Computed properties of CsGaSeTe (Pmm2)

CsGaSeTe was built from CsScSeTe (Pmm2; itself a randomly generated crystal) by replacing Sc by Ga.

Method
PBE: plane-wave DFT (VASP), gave the structure
SevenNet-l3i5: machine-learned potential, relaxed for itself
LDA: plane-wave DFT (GPAW), at the PBE geometry

Computing times, on virtual CPUs of a shared server
Method | k-points | One run
PBE (VASP) | 9×8×5 | not given
LDA (GPAW) | 9×8×5 | 94 s on 2 CPUs
SevenNet-l3i5 | n/a | under 1 s on 1 CPU
One run is the wall time to compute the 4-atom cell from scratch, at fixed geometry with those k-points, plus any analysis of its bands, orbitals and charges, which differs between methods.

A machine-learned potential finds that this structure, once disturbed, distorts and gains at least 118 meV per atom. The density of states is a broadened average over interpolated bands, and can be 20% or more from the value at the Fermi level itself. The Fermi velocity is from interpolated bands, which at times puts it 10 to 20% too low.

Structure
data_CsGaSeTe
_symmetry_space_group_name_H-M 'Pmm2'
_symmetry_Int_Tables_number 25
_cell_length_a 4.138
_cell_length_b 4.394
_cell_length_c 8.734
_cell_angle_alpha 90
_cell_angle_beta 90
_cell_angle_gamma 90
loop_
_atom_site_label
_atom_site_fract_x
_atom_site_fract_y
_atom_site_fract_z
Ga1 0 0 0.9967
Se1 0.5 0 0.8333
Te1 0 0.5 0.1733
Cs1 0.5 0.5 0.5266

Properties
Property | PBE | SevenNet-l3i5 | LDA
Formation energy (eV/atom) | −0.634 | −0.726 | n/a
Volume per atom (Å³) | 39.69 | 40.67 | n/a
Density of states at E_F (states/eV per atom) | 0.13 | n/a | 0.17
Mean Fermi velocity (10⁵ m/s) | n/a | n/a | 3.2

It has no band gap in PBE, and the states at the Fermi level are mainly Te p.

Stability
At 0 K, SevenNet-l3i5 finds almost no stiffness against one strain.